Relaxed point defects in CaYGe2 (Cmcm)

Each is one defect in a periodic cell, named by the atoms that it adds and removes. Nearby atoms may have rearranged, and its site needn't be the most stable one. Unless it was free, the lattice is the bulk crystal's, which may come from another functional.

Ga in place of one Ca atom (Ca11GaGe24Y12), relaxed in r2SCAN:
48
Lattice="8.7021 0 3.954 8.7021 0 -7.9079 -6.5265 11.975 0" pbc="T T T"
Y 4.34 7.428 -6.865
Ge 4.372 11.215 -6.901
Ge 8.713 4.211 -6.791
Ge 6.532 0.813 -4.953
Ge 10.868 0.76 -4.951
Ca 6.602 10.331 -4.962
Ca 2.163 10.401 -4.981
Y 6.504 4.44 -4.858
Y 10.921 4.483 -4.856
Ge 6.549 7.415 -4.923
Ge 2.165 7.486 -4.872
Ge 10.865 7.457 -4.907
Ca 4.322 1.609 -2.976
Ca 8.724 1.61 -3.022
Ca 13.031 1.607 -2.966
Ge 4.379 11.127 -3.003
Ge -0.007 11.207 -2.982
Ge 4.351 4.5 -2.911
Ge 8.709 4.488 -2.901
Ge 13.054 4.489 -2.876
Y 0.004 7.416 -2.889
Y 8.703 7.414 -2.911
Y 4.366 7.452 -2.915
Ge 8.696 11.266 -2.947
Ge 10.911 0.724 -1.034
Ge 6.5 0.84 -1.031
Ca -2.155 10.388 -0.957
Ca 2.158 10.356 -1.002
Ca 6.519 10.36 -0.967
Ge 2.134 0.879 -0.937
Y 2.225 4.52 -0.929
Y 6.531 4.492 -0.933
Y 10.875 4.537 -0.922
Ge -2.16 7.477 -0.903
Ge 2.183 7.458 -0.917
Ge 6.543 7.454 -0.917
Ga 0.012 2.282 -0.361
Ca 8.734 1.543 0.752
Ca 4.353 1.624 1.007
Ge 4.364 4.497 1.049
Y 0.017 7.276 1.034
Ge 4.306 11.22 1.031
Ge 0.05 11.317 1.01
Ge 8.702 4.387 1.12
Y 4.362 7.43 1.052
Ge 6.578 0.933 3.015
Y 6.484 4.521 3.036
Ca 2.157 10.402 3.016

Ga in place of one Y atom (Ca12GaGe24Y11), relaxed in r2SCAN:
48
Lattice="8.7021 0 3.954 8.7021 0 -7.9079 -6.5265 11.975 0" pbc="T T T"
Y 3.996 7.429 -7.011
Ge 4.327 11.12 -6.954
Ca 8.726 1.473 -6.905
Ge 6.572 7.488 -5.544
Y 6.479 4.538 -4.991
Y 10.892 4.51 -4.994
Ca 6.567 10.404 -5.017
Ge 10.866 0.682 -4.933
Ge 6.509 0.796 -4.942
Ge 2.073 7.544 -4.874
Ca 2.112 10.399 -4.934
Y 8.666 7.48 -3.198
Ge 8.694 4.572 -3.06
Ca 8.744 1.642 -2.993
Ca 13 1.587 -2.959
Ca 4.322 1.662 -2.986
Ge 12.965 4.487 -2.969
Ge 4.342 4.593 -2.98
Ge 4.348 11.065 -2.958
Ge 8.686 11.229 -3.023
Y 4.344 7.509 -2.949
Ge -0.001 11.27 -2.902
Y 0.033 7.468 -2.729
Ge 6.633 7.507 -1.05
Ge 10.883 0.706 -0.996
Ge 2.187 0.773 -0.995
Ge 6.535 1.001 -1.016
Y 6.576 4.539 -1.01
Y 10.814 4.63 -0.981
Ca 6.579 10.383 -0.977
Y 2.223 4.544 -0.946
Ca -2.113 10.408 -0.917
Ca 2.133 10.42 -0.919
Ge -2.092 7.445 -0.44
Ge 2.149 7.495 -0.387
Ca 4.288 1.618 0.997
Ca 8.764 1.668 0.994
Ge 0.008 4.247 0.995
Ge 4.433 4.492 1.002
Ga 0.015 6.725 0.994
Ge 4.392 11.152 1.012
Ge 0.004 11.446 0.976
Ge 8.706 4.574 1.073
Y 4.725 7.405 1.095
Ge 2.107 7.489 2.433
Ca 2.121 10.421 2.876
Ge 6.514 0.967 2.986
Y 6.512 4.401 3.019

Ga in place of one Ge atom (Ca12GaGe23Y12), relaxed in r2SCAN:
48
Lattice="8.7021 0 3.954 8.7021 0 -7.9079 -6.5265 11.975 0" pbc="T T T"
Ca 8.676 1.644 -6.887
Ge 4.349 11.279 -6.904
Y 4.354 7.364 -6.831
Ge 6.552 0.682 -4.93
Ge 10.859 0.884 -4.927
Y 10.951 4.559 -4.857
Y 6.563 4.684 -4.931
Ge 2.166 7.45 -4.891
Ge 10.918 7.498 -4.884
Ge 6.515 7.562 -4.863
Ca 2.224 10.36 -4.938
Ca 6.45 10.449 -4.869
Ge 4.431 4.418 -3.065
Ca 4.434 1.521 -2.976
Ca 8.651 1.576 -2.952
Ge 8.716 4.454 -3.028
Y -0.016 7.508 -2.995
Ge 8.717 11.112 -2.953
Ca 13.062 1.552 -2.9
Ge 13.075 4.434 -2.875
Y 4.311 7.329 -2.914
Y 8.712 7.434 -2.921
Ge 0.017 11.029 -2.947
Ge 4.313 11.262 -2.929
Y 2.421 4.224 -1.153
Ge 6.535 0.647 -0.979
Ge 2.17 0.9 -0.973
Ge 10.858 0.861 -0.951
Y 10.82 4.502 -0.969
Y 6.56 4.552 -1.009
Ca -2.232 10.32 -0.975
Ca 2.229 10.305 -0.963
Ca 6.481 10.375 -0.983
Ge 6.479 7.479 -0.938
Ge -2.057 7.287 -0.837
Ge 2.049 7.273 -0.839
Ga 0.001 5.644 -0.479
Ge 4.285 4.369 0.948
Ca 4.39 1.503 0.989
Ca 8.651 1.554 0.99
Ge 0.013 11.111 1.04
Ge 4.346 11.256 1.02
Ge 8.666 4.485 1.134
Y 4.366 7.254 1.055
Y -0.003 8.002 1.204
Y 6.253 4.272 2.892
Ge 6.53 0.768 3.016
Ca 2.252 10.413 3.032
